Relaxed surfaces of CoFe3Si4 (R3)

Miller indices refer to the conventional cell with roughly a = 6.3 Å, c = 7.7 Å. A slab's termination, or an adsorbate's site, needn't be the most stable one. Unless it was free, the lattice is the bulk crystal's, which may come from another functional.

A (10-11) slab with N added as an adsorbate (Co4Fe12NSi16, net moment 10.8 μB), relaxed in RPBE with the first 16 atoms held:
33
Lattice="4.4827 4.4856 0 -4.4885 4.4856 0 0 0 21.8605" pbc="T T F"
Si 1.507 1.659 5.961
Co -3.816 3.881 5.991
Co 0.669 3.881 5.991
Si 1.504 6.144 5.961
Si -1.551 3.797 6.585
Si 2.935 3.797 6.585
Fe -0.689 1.621 6.833
Fe -0.692 6.106 6.833
Si 0.694 2.954 8.147
Fe -2.867 5.111 8.056
Fe 1.619 5.111 8.056
Si 0.691 7.44 8.147
Si -0.699 0.698 8.982
Si -0.702 5.184 8.982
Fe -1.626 2.863 9.055
Fe 2.86 2.863 9.055
Co -3.834 3.858 10.32
Co 0.623 3.859 10.294
Si 1.53 1.542 10.377
Si 1.535 6.013 10.36
Si -1.525 3.822 11.194
Si 2.959 3.837 11.168
Fe -0.611 1.623 11.278
Fe -0.632 6.133 11.292
Fe 1.575 5.1 12.502
Fe -2.859 5.133 12.599
Si 0.678 2.95 12.746
Si 0.784 7.313 12.704
Fe -1.521 2.884 13.384
Fe -1.602 7.176 13.425
Si -0.586 4.992 13.502
Si 3.605 5.236 13.516
N 0.022 8.312 13.979

A (10-11) slab with N added as an adsorbate (Co4Fe12NSi16, net moment 9.4 μB), relaxed in RPBE with the first 16 atoms held:
33
Lattice="4.4827 4.4856 0 -4.4885 4.4856 0 0 0 21.8605" pbc="T T F"
Si 1.507 1.659 5.961
Co -3.816 3.881 5.991
Co 0.669 3.881 5.991
Si 1.504 6.144 5.961
Si -1.551 3.797 6.585
Si 2.935 3.797 6.585
Fe -0.689 1.621 6.833
Fe -0.692 6.106 6.833
Si 0.694 2.954 8.147
Fe -2.867 5.111 8.056
Fe 1.619 5.111 8.056
Si 0.691 7.44 8.147
Si -0.699 0.698 8.982
Si -0.702 5.184 8.982
Fe -1.626 2.863 9.055
Fe 2.86 2.863 9.055
Co -3.829 3.866 10.321
Co 0.633 3.856 10.306
Si -2.929 6.02 10.411
Si 1.529 6.023 10.377
Si -1.556 3.849 11.18
Si 2.97 3.812 11.157
Fe -0.631 1.624 11.25
Fe -0.613 6.106 11.296
Fe 1.646 5.098 12.535
Si 0.688 2.925 12.638
Fe -2.857 5.146 12.699
Si 0.685 7.438 12.712
Fe -1.565 2.72 13.327
Si -0.471 4.909 13.369
Fe -1.629 7.324 13.422
Si 3.829 5.03 13.453
N -1.76 5.713 14.225

A (10-11) slab with N added as an adsorbate (Co4Fe12NSi16, net moment 11.2 μB), relaxed in RPBE with the first 16 atoms held:
33
Lattice="4.4827 4.4856 0 -4.4885 4.4856 0 0 0 21.8605" pbc="T T F"
Fe -1.551 2.734 5.949
Si -0.66 4.99 5.903
Si 3.826 4.99 5.903
Fe -1.554 7.219 5.949
Si 0.708 2.917 6.621
Si 0.705 7.403 6.621
Fe -2.873 5.099 6.806
Fe 1.613 5.099 6.806
Fe -0.625 1.622 8.058
Si -1.534 3.788 8.148
Si 2.952 3.788 8.148
Fe -0.627 6.108 8.058
Si -2.956 6.018 8.985
Si 1.529 6.018 8.985
Co -3.862 3.859 9.055
Co 0.624 3.859 9.055
Fe -1.626 2.865 10.293
Fe 2.852 2.862 10.304
Si -0.696 0.704 10.385
Si -0.701 5.18 10.422
Si 0.689 2.922 11.219
Fe 1.611 5.097 11.235
Si 0.702 7.415 11.204
Fe -2.852 5.108 11.256
Fe -0.718 1.605 12.517
Fe -0.665 6.158 12.554
Si 2.987 3.894 12.726
Si -1.541 3.795 12.762
Co -3.768 3.797 13.373
Co 0.647 3.886 13.375
Si 1.539 6.085 13.399
Si 1.338 1.442 13.458
N 2.369 2.745 13.952
